Relaxed structures: Ba2SrSn2O7

Hydrostatic pressure was applied to Ba2SrSn2O7. The atoms and the lattice relaxed at each pressure.

Ba2SrSn2O7 (I4/mmm), unstable to distortion according to a learned potential, relaxed in PBEsol (VASP):
{"group": "I4/mmm", "cell": {"a": 4.113, "c": 21.257}, "sites": [["Ba", "4e", 0, 0, 0.1845], ["O", "2b", 0, 0, 0.5], ["O", "4e", 0, 0, 0.307], ["O", "8g", 0, 0.5, 0.0927], ["Sn", "4e", 0, 0, 0.4043], ["Sr", "2a", 0, 0, 0]]}

Ba2SrSn2O7 (I4/mmm), at 5 GPa, relaxed in r2SCAN (VASP):
{"group": "I4/mmm", "cell": {"a": 4.071, "c": 21.174}, "sites": [["Ba", "4e", 0, 0, 0.1851], ["O", "2b", 0, 0, 0.5], ["O", "4e", 0, 0, 0.3074], ["O", "8g", 0, 0.5, 0.0923], ["Sn", "4e", 0, 0, 0.4047], ["Sr", "2a", 0, 0, 0]]}

Ba2SrSn2O7 (I4/mmm), at 5 GPa, relaxed in PBEsol (VASP):
{"group": "I4/mmm", "cell": {"a": 4.063, "c": 21.003}, "sites": [["Ba", "4e", 0, 0, 0.1849], ["O", "2b", 0, 0, 0.5], ["O", "4e", 0, 0, 0.306], ["O", "8g", 0, 0.5, 0.0927], ["Sn", "4e", 0, 0, 0.404], ["Sr", "2a", 0, 0, 0]]}

Ba2SrSn2O7 (I4/mmm), at 10 GPa, relaxed in r2SCAN (VASP):
{"group": "I4/mmm", "cell": {"a": 4.03, "c": 20.96}, "sites": [["Ba", "4e", 0, 0, 0.1854], ["O", "2b", 0, 0, 0.5], ["O", "4e", 0, 0, 0.3066], ["O", "8g", 0, 0.5, 0.0924], ["Sn", "4e", 0, 0, 0.4044], ["Sr", "2a", 0, 0, 0]]}

Ba2SrSn2O7 (I4/mmm), at 10 GPa, relaxed in PBEsol (VASP):
{"group": "I4/mmm", "cell": {"a": 4.021, "c": 20.792}, "sites": [["Ba", "4e", 0, 0, 0.1851], ["O", "2b", 0, 0, 0.5], ["O", "4e", 0, 0, 0.3053], ["O", "8g", 0, 0.5, 0.0926], ["Sn", "4e", 0, 0, 0.4037], ["Sr", "2a", 0, 0, 0]]}

Ba2SrSn2O7 (I4/mmm), at 15 GPa, relaxed in r2SCAN (VASP):
{"group": "I4/mmm", "cell": {"a": 3.994, "c": 20.773}, "sites": [["Ba", "4e", 0, 0, 0.1856], ["O", "2b", 0, 0, 0.5], ["O", "4e", 0, 0, 0.306], ["O", "8g", 0, 0.5, 0.0923], ["Sn", "4e", 0, 0, 0.4042], ["Sr", "2a", 0, 0, 0]]}

Ba2SrSn2O7 (I4/mmm), at 15 GPa, relaxed in PBEsol (VASP):
{"group": "I4/mmm", "cell": {"a": 3.984, "c": 20.608}, "sites": [["Ba", "4e", 0, 0, 0.1852], ["O", "2b", 0, 0, 0.5], ["O", "4e", 0, 0, 0.3046], ["O", "8g", 0, 0.5, 0.0924], ["Sn", "4e", 0, 0, 0.4035], ["Sr", "2a", 0, 0, 0]]}
